Relaxed point defects in WP8O12 (R-3m)

Each is one defect in a periodic cell, named by the atoms that it adds and removes. Nearby atoms may have rearranged, and its site needn't be the most stable one. Unless it was free, the lattice is the bulk crystal's, which may come from another functional.

O in place of one P atom (O49P31W4, charge +3), loosely relaxed in r2SCAN+rVV10:
84
Lattice="-6.2001 -3.5796 8.4919 0 7.1593 8.4919 -6.2001 3.5796 -8.4919" pbc="T T T"
O -7.538 2.793 -5.418
O -4.862 2.782 -5.419
P -6.196 3.253 -4.283
O -6.189 4.726 -4.321
P -9.103 3.477 -1.625
P -3.301 3.478 -1.626
P -7.74 0.788 -1.464
P -4.66 0.788 -1.464
P -10.737 1.01 -1.52
P -1.664 1.015 -1.519
O -7.947 2.411 -1.479
O -4.456 2.412 -1.48
P -7.717 6.373 -1.476
P -4.685 6.376 -1.474
P -6.203 8.917 -1.492
O -6.2 5.824 -1.439
W -9.282 5.295 -0.003
W -3.121 5.293 -0.002
O -10.684 3.697 0.905
O -1.711 3.694 0.898
O -7.933 8.303 1.226
O -4.464 8.301 1.222
O -9.276 -0.358 1.41
O -3.127 -0.358 1.412
O -7.445 2.749 1.428
O -4.954 2.75 1.425
P -6.2 1.707 1.463
P -7.698 4.327 1.493
P -4.704 4.329 1.492
O -6.201 4.923 1.482
O -8.922 6.879 2.981
O -3.475 6.878 2.98
O -4.922 -0.852 3.06
O -7.482 -0.847 3.06
O -6.197 1.365 3.05
O -8.066 4.482 3.072
O -4.339 4.483 3.072
O -10.577 4.98 3.187
O -1.827 4.973 3.184
P -6.201 -0.098 3.789
P -9.11 5.479 3.83
P -3.292 5.477 3.828
P -9.397 1.835 4.64
P -3.009 1.831 4.64
P -6.199 7.034 4.701
O -9.592 0.327 5.344
O -2.814 0.323 5.345
O -8.031 2.343 5.406
O -4.371 2.343 5.409
O -6.199 5.549 5.419
O -10.525 2.703 5.476
O -1.873 2.691 5.473
O -7.494 7.719 5.454
O -4.904 7.72 5.454
O -8.161 -1.007 6.895
O -4.244 -1.009 6.902
O -6.202 1.983 7.04
P -7.709 2.565 6.985
P -4.695 2.565 6.987
O -7.454 4.152 7.018
O -4.951 4.151 7.022
P -6.201 5.178 7
O -11.138 4.386 7.127
O -1.271 4.386 7.123
O -9.318 7.493 7.083
O -3.082 7.494 7.084
W -6.202 7.021 8.481
W -6.198 -3.17 8.706
O -6.189 -1.87 9.781
P -9.493 3.639 9.902
P -2.904 3.639 9.903
O -8.182 4.563 9.964
O -4.216 4.562 9.962
P -7.799 6.145 9.971
P -4.602 6.143 9.971
P -7.693 1.414 10.125
P -4.708 1.419 10.127
O -6.201 1.95 10.138
P -10.78 6.296 10.067
P -1.621 6.299 10.069
P -6.201 3.573 13.178
O -6.2 2.106 13.938
O -7.477 4.265 13.945
O -4.921 4.262 13.943

O in place of one P atom (O49P31W4, charge -1), loosely relaxed in r2SCAN+rVV10:
84
Lattice="-6.2001 -3.5796 8.4919 0 7.1593 8.4919 -6.2001 3.5796 -8.4919" pbc="T T T"
O -7.542 2.785 -5.432
O -4.865 2.764 -5.433
O -6.183 4.814 -4.511
P -6.196 3.359 -4.34
O -6.2 5.792 -1.559
P -6.205 8.85 -1.596
P -7.768 0.919 -1.47
P -4.634 0.918 -1.471
P -10.758 0.972 -1.547
P -1.645 0.972 -1.548
P -9.26 3.59 -1.481
P -3.147 3.592 -1.483
P -7.748 6.276 -1.503
P -4.653 6.278 -1.5
O -8.059 2.497 -1.445
O -4.348 2.497 -1.449
W -9.262 5.393 -0.04
W -3.136 5.392 -0.04
O -8.039 8.298 1.242
O -4.359 8.299 1.23
O -9.274 -0.307 1.418
O -3.128 -0.308 1.41
O -7.439 2.86 1.432
O -4.958 2.859 1.432
P -6.2 1.847 1.451
P -7.72 4.451 1.477
P -4.679 4.451 1.477
O -6.199 5.019 1.493
O -10.403 2.816 1.701
O -1.997 2.818 1.719
O -4.93 -0.737 3.049
O -6.202 1.473 3.045
O -9.127 6.944 2.997
O -3.282 6.95 2.996
O -7.469 -0.739 3.051
O -8.076 4.619 3.052
O -4.324 4.62 3.053
O -10.632 4.912 3.094
O -1.768 4.927 3.091
P -6.2 0.018 3.778
P -9.308 5.467 3.773
P -3.095 5.472 3.772
P -9.287 1.825 4.668
P -3.117 1.819 4.667
P -6.202 7.15 4.697
O -9.356 0.335 5.424
O -3.047 0.331 5.427
O -7.964 2.477 5.428
O -4.434 2.478 5.429
O -10.484 2.648 5.41
O -1.911 2.632 5.406
O -6.203 5.678 5.416
O -7.487 7.858 5.444
O -4.916 7.857 5.443
O -8.051 -1.056 6.989
O -4.356 -1.056 6.985
P -7.718 2.686 7.025
P -4.682 2.687 7.026
O -7.453 4.298 7.031
O -4.951 4.298 7.03
O -11.143 4.357 7.012
O -1.267 4.356 6.994
P -6.201 5.305 7.008
O -9.307 7.502 7.033
O -3.095 7.501 7.03
O -6.2 2.142 7.104
W -6.203 7.157 8.477
W -6.2 -3.337 8.613
O -6.2 -1.995 9.627
O -6.2 0.902 9.894
P -9.34 3.648 9.906
P -3.062 3.645 9.906
O -8.072 4.666 9.932
O -4.328 4.666 9.933
P -4.623 6.247 9.948
P -7.802 0.65 10.016
P -4.598 0.652 10.013
P -7.778 6.249 9.95
P -10.759 6.269 10.05
P -1.643 6.271 10.051
P -6.199 3.575 13.112
O -6.198 2.115 13.832
O -7.477 4.273 13.893
O -4.923 4.275 13.893

O in place of one P atom (O49P31W4, charge -3), loosely relaxed in r2SCAN+rVV10:
84
Lattice="-6.2001 -3.5796 8.4919 0 7.1593 8.4919 -6.2001 3.5796 -8.4919" pbc="T T T"
O -5.124 2.284 -5.365
O -7.654 3.044 -5.422
P -6.255 3.098 -4.298
O -5.9 4.529 -4.181
P -1.7 0.923 -1.577
O -4.458 2.5 -1.574
P -3.217 3.566 -1.587
P -4.724 0.908 -1.504
P -9.266 3.673 -1.488
P -7.904 0.955 -1.431
P -10.93 1.127 -1.415
O -8.076 2.561 -1.445
O -6.159 5.896 -1.427
P -7.684 6.438 -1.442
P -4.633 6.414 -1.397
P -6.143 9.066 -1.353
W -6.295 0.016 -0.002
O -1.25 2.548 1.066
O -3.197 -0.22 1.348
P -6.284 1.87 1.429
O -4.999 2.843 1.377
O -10.591 2.892 1.445
O -7.483 2.935 1.406
P -4.675 4.439 1.414
P -7.721 4.541 1.446
O -4.264 8.136 1.37
O -8.086 8.397 1.395
O -6.18 5.045 1.464
O -9.322 -0.436 1.597
O -11.436 0.61 1.706
O -1.788 4.337 2.878
O -4.923 -0.627 3.042
O -6.292 1.521 3.029
O -4.332 4.577 2.992
O -8.072 4.702 3.02
O -10.637 4.863 3.033
O -2.931 6.682 2.998
O -9.244 6.975 3.022
O -7.443 -0.768 3.092
P -2.92 5.167 3.651
P -9.365 5.481 3.742
P -6.213 0.061 3.78
P -9.427 1.937 4.669
P -2.979 1.938 4.689
P -6.371 7.137 4.706
O -9.463 0.423 5.341
O -2.966 0.463 5.415
O -8.013 2.509 5.389
O -4.325 2.607 5.4
O -1.779 2.74 5.444
O -6.356 5.653 5.427
O -5.037 7.765 5.426
O -10.509 2.835 5.497
O -7.655 7.804 5.489
O -8.174 -1.093 6.756
O -4.358 -0.878 6.918
O -6.16 2.164 6.96
P -7.705 2.644 6.977
P -4.654 2.775 6.991
O -4.997 4.366 7.016
P -6.293 5.325 7.021
O -3.212 7.502 6.998
O -7.495 4.262 7.086
O -1.197 4.466 7.114
O -9.429 7.634 7.148
O -11.114 4.463 7.24
W -9.292 1.731 8.412
W -3.051 1.939 8.443
W -6.288 -3.353 8.488
P -7.633 0.452 9.722
O -6.177 1.185 9.765
P -4.603 0.768 9.886
P -9.255 3.573 9.922
P -3.082 3.74 9.928
O -4.373 4.737 9.936
P -4.668 6.319 9.927
O -7.973 4.601 9.96
P -7.827 6.196 9.995
P -1.667 6.426 10.037
P -10.895 6.313 10.16
P -6.169 3.576 13.207
O -7.58 4.141 13.86
O -6.066 2.168 14.006
O -5.018 4.468 13.952

O in place of one P atom (O49P31W4, charge -5), loosely relaxed in r2SCAN+rVV10:
84
Lattice="-6.2001 -3.5796 8.4919 0 7.1593 8.4919 -6.2001 3.5796 -8.4919" pbc="T T T"
W -6.199 3.602 -8.378
O -6.216 5.405 -5.232
P -7.793 0.929 -1.642
P -4.614 0.924 -1.644
O -4.341 2.546 -1.455
P -10.853 0.903 -1.352
O -8.071 2.546 -1.442
P -9.321 3.54 -1.425
P -3.088 3.54 -1.428
O -6.205 5.724 -1.407
P -7.719 6.308 -1.413
P -4.691 6.307 -1.414
P -1.554 0.903 -1.35
P -6.205 8.981 -1.307
W -9.298 5.374 0.038
W -3.121 5.366 0.037
P -6.204 1.79 1.332
O -11.141 2.906 1.369
O -7.449 2.858 1.38
O -4.959 2.858 1.381
O -1.262 2.908 1.355
P -7.722 4.441 1.475
P -4.688 4.442 1.475
O -6.205 5.009 1.494
O -8.118 8.254 1.493
O -4.28 8.255 1.504
O -7.487 -0.684 2.919
O -4.923 -0.683 2.92
O -6.206 1.489 2.951
O -10.412 -0.378 3.122
O -1.994 -0.404 3.133
O -10.589 4.625 3.094
O -8.053 4.569 3.064
O -4.36 4.571 3.066
O -1.826 4.611 3.089
O -9.324 6.812 3.099
O -3.076 6.803 3.1
O -6.193 8.746 3.289
P -6.206 0.005 3.644
P -9.296 5.349 3.808
P -3.112 5.342 3.812
P -6.206 7.569 4.157
P -9.3 1.813 4.743
P -3.104 1.808 4.74
O -7.546 7.989 5.318
O -4.853 7.97 5.317
O -6.217 5.239 5.383
O -9.225 0.364 5.482
O -3.174 0.363 5.484
O -10.567 2.548 5.493
O -8.029 2.581 5.499
O -4.381 2.57 5.494
O -1.844 2.552 5.493
P -6.206 5.261 6.862
O -9.318 7.548 6.988
O -3.089 7.546 6.994
O -8.042 -1.051 7.094
O -4.369 -1.051 7.091
O -6.207 2.087 7.071
P -7.718 2.697 7.094
P -4.695 2.696 7.088
O -11.162 4.307 7.122
O -1.249 4.308 7.123
O -7.462 4.239 7.29
O -4.948 4.239 7.275
W -6.204 7.162 8.362
O -9.207 6.712 9.512
O -3.195 6.723 9.522
P -7.75 6.219 9.79
P -4.653 6.225 9.792
P -7.717 0.871 9.976
P -4.694 0.873 9.981
O -6.206 1.481 9.987
P -9.295 3.652 9.991
P -3.108 3.655 9.989
O -7.984 4.601 9.996
O -4.414 4.608 9.993
P -10.686 6.363 10.228
P -1.717 6.363 10.233
P -6.207 -1.72 10.281
P -6.205 3.584 13.292
O -6.205 2.126 14.043
O -7.451 4.34 14.002
O -4.957 4.338 14.001

O in place of one P atom (O49P31W4, charge +2, atomic moments summing to 0.6 μB), loosely relaxed in r2SCAN+rVV10:
84
Lattice="-6.2001 -3.5796 8.4919 0 7.1593 8.4919 -6.2001 3.5796 -8.4919" pbc="T T T"
O -7.536 2.804 -5.435
O -4.861 2.799 -5.412
P -6.196 3.264 -4.306
O -6.204 4.74 -4.33
P -9.105 3.475 -1.627
P -3.31 3.487 -1.634
P -7.737 0.794 -1.471
P -4.646 0.801 -1.465
P -10.74 0.994 -1.54
P -1.639 1.011 -1.478
O -7.937 2.419 -1.483
O -4.48 2.428 -1.487
P -7.707 6.385 -1.459
P -4.694 6.379 -1.463
O -6.206 5.804 -1.437
P -6.21 8.968 -1.443
W -9.299 5.299 -0.001
W -3.114 5.293 -0.008
O -10.678 3.667 0.894
O -1.72 3.673 0.897
O -7.953 8.289 1.253
O -4.45 8.297 1.265
O -9.267 -0.357 1.423
O -3.135 -0.364 1.41
O -7.444 2.757 1.424
O -4.954 2.757 1.424
P -6.199 1.712 1.458
P -7.698 4.336 1.487
P -4.701 4.337 1.487
O -6.201 4.93 1.476
O -6.199 1.371 3.046
O -8.961 6.867 2.995
O -3.44 6.868 2.996
O -7.475 -0.843 3.063
O -4.922 -0.842 3.061
O -8.054 4.491 3.069
O -4.344 4.489 3.069
O -10.571 4.928 3.189
O -1.826 4.935 3.188
P -6.201 -0.093 3.791
P -9.121 5.462 3.834
P -3.276 5.464 3.833
P -9.42 1.846 4.639
P -2.992 1.846 4.648
P -6.188 7.043 4.698
O -9.615 0.347 5.333
O -2.797 0.341 5.347
O -4.368 2.347 5.411
O -8.041 2.351 5.404
O -6.194 5.554 5.419
O -7.483 7.727 5.445
O -4.899 7.724 5.449
O -10.534 2.717 5.479
O -1.876 2.716 5.486
O -8.189 -0.991 6.88
O -4.23 -1.016 6.871
O -6.207 1.99 7.035
P -7.718 2.571 6.98
P -4.698 2.566 6.988
O -7.454 4.16 7.015
O -4.953 4.154 7.023
P -6.201 5.186 7.001
O -9.302 7.496 7.063
O -3.089 7.508 7.082
O -11.155 4.377 7.16
O -1.266 4.387 7.157
W -6.202 7.029 8.486
W -6.197 -3.267 8.614
O -6.141 -1.957 9.751
P -9.484 3.643 9.913
P -2.924 3.638 9.913
O -8.167 4.562 9.966
O -4.237 4.559 9.967
P -4.606 6.147 9.969
P -7.798 6.15 9.97
P -1.617 6.305 10.047
P -7.696 1.389 10.124
P -4.705 1.38 10.128
O -6.197 1.91 10.146
P -10.789 6.314 10.062
P -6.223 3.573 13.193
O -7.474 4.3 13.948
O -4.906 4.265 13.913
O -6.189 2.121 13.967

O in place of one P atom (O49P31W4, charge +4, atomic moments summing to 0.7 μB), loosely relaxed in r2SCAN+rVV10:
84
Lattice="-6.2001 -3.5796 8.4919 0 7.1593 8.4919 -6.2001 3.5796 -8.4919" pbc="T T T"
O -7.493 2.864 -5.477
O -4.911 2.857 -5.478
P -6.202 2.636 -4.532
O -6.201 3.558 -3.4
P -9.155 3.489 -1.619
P -3.247 3.488 -1.617
P -10.749 1.013 -1.547
P -1.654 1.013 -1.547
P -7.708 6.34 -1.493
P -4.691 6.34 -1.492
P -6.199 8.892 -1.539
P -7.766 0.829 -1.416
P -4.635 0.828 -1.416
O -8.004 2.433 -1.398
O -4.397 2.432 -1.393
O -6.199 5.81 -1.359
W -9.308 5.326 -0.013
W -3.092 5.326 -0.014
O -7.921 8.327 1.197
O -4.479 8.325 1.193
O -3.117 -0.331 1.45
O -7.448 2.768 1.431
O -4.952 2.767 1.43
O -9.286 -0.333 1.451
P -6.201 1.735 1.474
P -7.698 4.346 1.475
P -4.701 4.345 1.475
O -6.2 4.942 1.458
O -8.871 6.916 2.964
O -3.53 6.916 2.963
O -7.479 -0.834 3.064
O -4.925 -0.835 3.064
O -6.2 1.386 3.061
O -8.063 4.508 3.055
O -4.339 4.507 3.055
O -10.565 5.049 3.192
O -1.836 5.048 3.191
P -6.202 -0.072 3.801
P -9.08 5.513 3.825
P -3.322 5.513 3.823
P -9.39 1.787 4.631
P -3.01 1.79 4.629
P -6.201 7.212 4.729
O -9.495 0.274 5.337
O -2.907 0.276 5.336
O -8.073 2.396 5.384
O -4.323 2.401 5.385
O -1.778 2.547 5.443
O -10.619 2.55 5.443
O -6.199 5.687 5.375
O -7.515 7.823 5.486
O -4.888 7.826 5.485
O -8.114 -1.009 6.937
O -4.29 -1.007 6.938
O -7.453 4.214 6.944
O -4.951 4.216 6.949
O -6.2 2.048 6.978
P -7.709 2.623 6.955
P -4.691 2.626 6.957
O -11.129 4.361 7.047
O -1.273 4.363 7.049
P -6.202 5.24 6.951
O -9.334 7.495 7.094
O -3.068 7.492 7.091
W -6.2 7.056 8.5
W -6.201 -3.179 8.676
O -7.881 0.165 9.413
O -4.514 0.167 9.414
O -6.192 -1.94 9.829
P -9.493 3.644 9.887
P -2.907 3.645 9.889
O -8.198 4.587 9.964
O -4.203 4.588 9.964
P -7.786 6.157 9.981
P -4.617 6.156 9.982
P -10.765 6.308 9.959
P -1.638 6.31 9.96
P -7.686 1.475 10.135
P -4.714 1.477 10.136
O -6.201 2.026 10.157
P -6.2 3.587 13.146
O -6.198 2.125 13.904
O -7.481 4.281 13.919
O -4.918 4.281 13.919

O in place of one P atom (O49P31W4, charge -2, atomic moments summing to 0.8 μB), loosely relaxed in r2SCAN+rVV10:
84
Lattice="-6.2001 -3.5796 8.4919 0 7.1593 8.4919 -6.2001 3.5796 -8.4919" pbc="T T T"
O -5.154 2.318 -5.394
O -7.679 3.054 -5.423
P -6.252 3.145 -4.298
O -5.922 4.584 -4.245
P -1.737 0.964 -1.587
O -4.454 2.501 -1.571
P -3.236 3.59 -1.595
P -4.739 0.916 -1.495
P -10.89 1.159 -1.467
O -8.074 2.566 -1.459
P -9.243 3.696 -1.495
P -7.885 0.967 -1.444
O -6.155 5.904 -1.416
P -7.683 6.432 -1.429
P -4.622 6.397 -1.388
P -6.122 9.024 -1.335
W -6.304 0.032 -0.007
O -1.243 2.517 1.032
O -3.216 -0.232 1.334
P -6.283 1.877 1.434
O -4.995 2.842 1.376
O -10.567 2.862 1.402
O -7.48 2.94 1.408
P -4.671 4.436 1.421
O -4.262 8.124 1.398
O -8.107 8.388 1.411
P -7.713 4.545 1.453
O -6.172 5.048 1.47
O -9.345 -0.434 1.563
O -11.442 0.627 1.668
O -1.778 4.303 2.863
O -4.944 -0.637 3.042
O -6.288 1.526 3.033
O -4.32 4.571 2.997
O -8.063 4.71 3.027
O -10.631 4.811 3.03
O -2.903 6.666 3.001
O -9.281 6.958 3.033
O -7.471 -0.745 3.086
P -2.899 5.141 3.646
P -9.372 5.453 3.747
P -6.23 0.07 3.783
P -9.43 1.955 4.666
P -2.973 1.961 4.694
P -6.352 7.126 4.705
O -9.493 0.434 5.337
O -2.958 0.476 5.413
O -8.017 2.505 5.389
O -4.319 2.621 5.404
O -6.347 5.653 5.43
O -5.021 7.769 5.433
O -10.511 2.844 5.509
O -1.771 2.759 5.461
O -7.64 7.814 5.48
O -8.171 -1.072 6.729
O -4.356 -0.868 6.907
O -6.156 2.164 6.956
P -7.7 2.643 6.976
P -4.653 2.777 6.994
O -4.996 4.369 7.032
P -6.293 5.323 7.026
O -3.199 7.509 7.035
O -7.495 4.261 7.085
O -1.189 4.479 7.146
O -9.435 7.647 7.132
O -11.092 4.462 7.272
W -9.287 1.723 8.411
W -3.048 1.934 8.448
W -6.25 -3.353 8.562
P -7.62 0.425 9.711
O -6.165 1.149 9.756
P -4.592 0.738 9.88
P -9.238 3.561 9.934
P -3.11 3.727 9.944
O -4.396 4.727 9.942
P -4.694 6.307 9.932
O -7.979 4.61 9.965
P -7.84 6.206 9.99
P -10.895 6.255 10.122
P -1.709 6.405 10.055
P -6.182 3.554 13.212
O -7.572 4.143 13.88
O -5.044 4.48 13.946
O -6.039 2.173 14.042

O in place of one P atom (O49P31W4, charge -4, atomic moments summing to 0.8 μB), loosely relaxed in r2SCAN+rVV10:
84
Lattice="-6.2001 -3.5796 8.4919 0 7.1593 8.4919 -6.2001 3.5796 -8.4919" pbc="T T T"
W -6.212 3.608 -8.4
O -7.902 2.907 -5.308
O -4.513 2.913 -5.313
O -6.209 5.389 -5.254
P -7.791 0.945 -1.542
P -4.619 0.941 -1.547
O -4.355 2.547 -1.455
P -10.856 0.912 -1.367
P -1.554 0.911 -1.37
O -8.06 2.548 -1.448
P -9.319 3.554 -1.44
P -3.093 3.552 -1.444
O -6.206 5.735 -1.426
P -7.718 6.322 -1.434
P -4.694 6.321 -1.438
P -6.205 8.986 -1.34
W -9.289 5.381 0.015
W -3.112 5.38 0.007
O -9.224 -0.326 1.213
O -3.182 -0.324 1.212
O -8.133 8.271 1.328
O -4.271 8.273 1.33
P -6.204 1.833 1.385
O -11.139 2.924 1.363
O -7.449 2.881 1.405
O -4.956 2.879 1.403
O -1.267 2.925 1.361
P -7.72 4.474 1.461
P -4.688 4.473 1.462
O -6.203 5.031 1.459
O -7.478 -0.678 2.991
O -4.93 -0.677 2.992
O -6.204 1.51 2.994
O -8.035 4.624 3.053
O -4.372 4.623 3.053
O -10.577 4.667 3.069
O -1.832 4.666 3.069
O -9.292 6.863 3.055
O -3.117 6.86 3.054
O -6.2 7.87 3.115
P -6.204 0.032 3.713
P -9.294 5.403 3.777
P -3.114 5.401 3.78
P -6.209 7.41 4.503
P -9.323 1.81 4.722
P -3.086 1.812 4.729
O -6.187 5.351 5.446
O -7.483 8.018 5.36
O -4.927 8.007 5.355
O -9.259 0.358 5.461
O -3.151 0.359 5.464
O -10.572 2.561 5.466
O -8.038 2.577 5.463
O -4.371 2.581 5.468
O -1.836 2.565 5.468
O -6.204 2.1 7.032
P -6.2 5.277 6.952
O -9.298 7.547 6.994
O -3.113 7.544 6.988
O -8.06 -1.05 7.074
O -4.353 -1.049 7.072
P -7.718 2.694 7.057
P -4.688 2.69 7.063
O -11.163 4.319 7.084
O -1.247 4.32 7.084
O -7.461 4.248 7.246
O -4.949 4.242 7.26
W -6.2 7.188 8.416
P -9.297 3.672 9.942
P -3.11 3.672 9.942
P -7.775 6.262 9.869
P -4.631 6.263 9.871
P -7.713 0.891 9.957
P -4.692 0.891 9.957
O -6.203 1.499 9.966
O -8.001 4.65 9.981
O -4.403 4.653 9.984
P -10.753 6.314 10.212
P -1.655 6.313 10.216
P -6.205 -1.707 10.259
P -6.203 3.597 13.277
O -6.204 2.138 14.015
O -7.462 4.346 13.988
O -4.946 4.344 13.991

One interstitial O atom (O133P88W11, charge -2), loosely relaxed in r2SCAN+rVV10:
232
Lattice="-9.3002 -8.9491 8.4919 -12.4003 3.5796 -8.4919 3.1001 -16.1084 0" pbc="T T T"
W -9.29 -12.53 -8.477
O -9.302 -7.546 -7.125
O -11.18 -4.288 -7.121
P -10.884 -13.44 -7.004
P -9.291 -10.693 -7.011
O -10.545 -9.687 -7.034
O -8.036 -9.679 -7.031
P -10.822 -8.086 -6.998
P -12.41 -5.33 -6.992
P -10.889 -2.719 -7.019
O -12.396 -2.128 -7.007
O -10.544 1.059 -7.009
P -10.81 2.651 -7.005
O -10.568 -13.252 -5.413
O -8.02 -13.266 -5.413
O -9.285 -11.054 -5.416
O -11.083 -7.95 -5.421
O -13.799 -7.94 -5.4
O -7.498 -7.871 -5.447
O -12.417 -5.626 -5.415
O -10.56 -2.568 -5.433
O -14.214 -2.52 -5.397
O -7.994 -2.537 -5.449
O -9.3 -0.361 -5.413
O -15.502 -0.317 -5.406
O -9.302 -5.367 -5.178
P -9.291 -12.521 -4.685
P -6.248 -7.109 -4.702
P -9.276 -1.865 -4.691
P -15.496 -1.794 -4.679
P -11.947 -6.902 -4.464
P -10.07 -5.812 -4.022
P -9.294 -16.11 -3.791
P -12.417 -10.703 -3.795
P -6.192 -10.735 -3.788
P -15.482 -5.399 -3.784
P -6.201 -0.039 -3.756
O -14.234 -15.381 -3.064
O -10.564 -15.363 -3.062
O -8.016 -15.388 -3.055
O -12.388 -12.188 -3.063
O -6.188 -12.211 -3.057
O -11.146 -9.962 -3.057
O -7.479 -10.011 -3.072
O -4.931 -9.991 -3.051
O -9.319 -6.886 -3.075
O -16.757 -4.639 -3.051
O -10.633 -4.626 -3.073
O -7.831 -4.522 -3.069
O -12.412 -1.471 -3.062
O -4.37 -15.378 -3.035
O -13.695 -10.005 -3.046
O -15.514 -6.856 -3.037
O -3.091 -6.844 -3.023
O -14.207 -4.668 -3.042
O -4.388 -4.65 -3.015
O -6.219 -1.491 -3.018
O -4.922 0.703 -3.033
P -7.682 -4.436 -1.602
P -15.498 -17.943 -1.461
P -9.304 -17.948 -1.471
O -12.399 -15.756 -1.461
P -17.099 -15.196 -1.46
P -13.917 -15.19 -1.475
P -10.887 -15.188 -1.471
P -7.708 -15.197 -1.463
O -17.355 -13.599 -1.452
O -13.647 -13.595 -1.472
O -11.152 -13.594 -1.454
O -7.453 -13.602 -1.456
O -1.246 -13.603 -1.459
P -12.4 -12.563 -1.48
P -6.203 -12.571 -1.465
O -9.308 -10.386 -1.469
P -17.018 -9.828 -1.452
P -13.992 -9.824 -1.46
P -10.818 -9.811 -1.465
P -7.791 -9.818 -1.478
P -4.613 -9.819 -1.455
O -8.055 -8.224 -1.479
P -15.506 -7.208 -1.452
P -9.297 -7.191 -1.484
O -18.598 -5.026 -1.452
P -17.082 -4.458 -1.466
P -13.912 -4.461 -1.451
P -10.88 -4.455 -1.48
O -13.656 -2.862 -1.452
O -11.156 -2.86 -1.469
O -16.746 -18.973 -1.434
O -14.25 -18.972 -1.445
O -6.199 -15.761 -1.43
O 0.004 -15.762 -1.413
P -4.681 -15.194 -1.447
P -1.514 -15.189 -1.443
O -4.958 -13.599 -1.434
P -0.007 -12.557 -1.429
O -15.503 -10.391 -1.431
O -3.11 -10.389 -1.448
P -1.582 -9.839 -1.43
O -16.754 -8.232 -1.424
O -14.258 -8.231 -1.422
O -10.551 -8.225 -1.403
O -4.349 -8.224 -1.419
O -1.851 -8.238 -1.412
P -3.089 -7.207 -1.432
O -12.405 -5.018 -1.394
P -1.511 -4.454 -1.443
P -4.686 -4.442 -1.411
O -4.904 -2.839 -1.432
P -6.185 -1.841 -1.411
O -6.145 -5.006 -1.261
O -7.401 -2.827 -1.258
W -15.49 -16.111 -0.006
W -9.304 -16.11 -0.003
W -3.099 -16.1 0.022
W -18.604 -10.733 0.003
W -12.395 -10.744 -0.001
W -6.222 -10.739 -0.011
W -0.005 -10.735 0.023
W -15.504 -5.373 0.011
W -9.29 -5.364 -0.014
W -3.076 -5.364 0.034
O -3.149 -11.086 1.349
O -11.159 -18.618 1.444
O -7.447 -18.62 1.423
O -6.203 -16.453 1.446
O -10.553 -13.256 1.448
O -1.892 -13.262 1.36
O -16.723 -13.236 1.376
O -14.239 -13.246 1.435
O -8.057 -13.25 1.443
O -15.495 -11.079 1.433
O -9.311 -11.091 1.448
O -13.647 -7.881 1.449
O -11.15 -7.878 1.435
O -7.45 -7.868 1.42
O -4.951 -7.879 1.448
P -10.86 -6.27 1.426
O -12.399 -5.72 1.434
O -15.497 -21.838 1.467
P -12.409 -19.644 1.477
O -13.654 -18.615 1.473
O -4.955 -18.609 1.498
P -17.096 -17.022 1.459
P -13.926 -17.017 1.489
P -10.895 -17.024 1.468
P -7.707 -17.032 1.459
P -4.682 -17.022 1.48
P -1.512 -17.012 1.488
O -12.405 -16.455 1.464
O 0.008 -16.45 1.471
P -15.497 -14.267 1.456
P -9.301 -14.278 1.464
P -3.114 -14.26 1.464
O -4.39 -13.254 1.469
P -17.007 -11.66 1.461
P -13.989 -11.652 1.461
P -10.821 -11.66 1.466
P -7.795 -11.651 1.461
P -4.618 -11.654 1.451
P -18.598 -8.926 1.503
P -12.388 -8.898 1.462
P -6.209 -8.894 1.454
O -17.35 -7.89 1.486
O -1.256 -7.875 1.474
P -17.083 -6.298 1.487
P -13.899 -6.284 1.47
P -7.715 -6.267 1.451
P -4.682 -6.282 1.483
P -1.508 -6.284 1.495
O -6.19 -5.718 1.491
P -9.292 -3.545 1.451
P -3.094 -3.534 1.494
O -4.338 -2.5 1.477
O -1.844 -2.504 1.482
P -1.607 -11.651 1.612
O -6.217 -20.014 3.045
O -15.494 -14.611 3.036
O -6.222 -9.255 3.046
O -10.586 -6.112 3.039
O -8.038 -6.104 3.045
O -13.663 -22.212 3.075
O -12.39 -20.006 3.068
O -8.026 -16.854 3.052
O -14.255 -16.825 3.066
O -10.573 -16.847 3.058
O -4.379 -16.816 3.073
O -1.827 -16.828 3.077
O -9.295 -14.643 3.055
O -3.098 -14.612 3.07
O -13.68 -11.467 3.054
O -11.133 -11.483 3.058
O -7.48 -11.472 3.051
O -4.931 -11.451 3.051
O -12.391 -9.267 3.054
O -14.213 -6.105 3.065
O -4.362 -6.116 3.079
P -12.382 -21.479 3.799
P -9.295 -16.116 3.786
P -3.104 -16.073 3.799
P -12.406 -10.737 3.786
P -6.201 -10.729 3.777
P -9.321 -5.378 3.771
P -9.292 -19.685 4.739
P -3.115 -19.696 4.706
P -12.424 -14.318 4.741
P -6.2 -14.317 4.717
P -9.314 -8.945 4.723
O -3.106 -21.169 5.438
O -4.386 -18.962 5.436
O -6.212 -15.787 5.444
O -7.472 -13.571 5.444
O -4.923 -13.583 5.446
O -8.033 -8.215 5.447
O -9.294 -21.158 5.464
O -10.576 -18.957 5.464
O -8.024 -18.948 5.461
O -11.138 -13.579 5.461
O -9.31 -10.418 5.452
O -10.58 -8.207 5.459
P -6.211 -16.159 7.038
O -9.297 -13.966 7.049
P -7.784 -13.399 7.038
P -9.302 -10.781 7.044
P -7.709 -8.037 7.037
P -7.793 -24.131 7.054
O -8.053 -22.544 7.08
O -6.201 -19.339 7.059
P -7.735 -18.784 7.071
O -7.45 -17.178 7.059
O -10.548 -11.806 7.067
O -8.052 -11.803 7.059
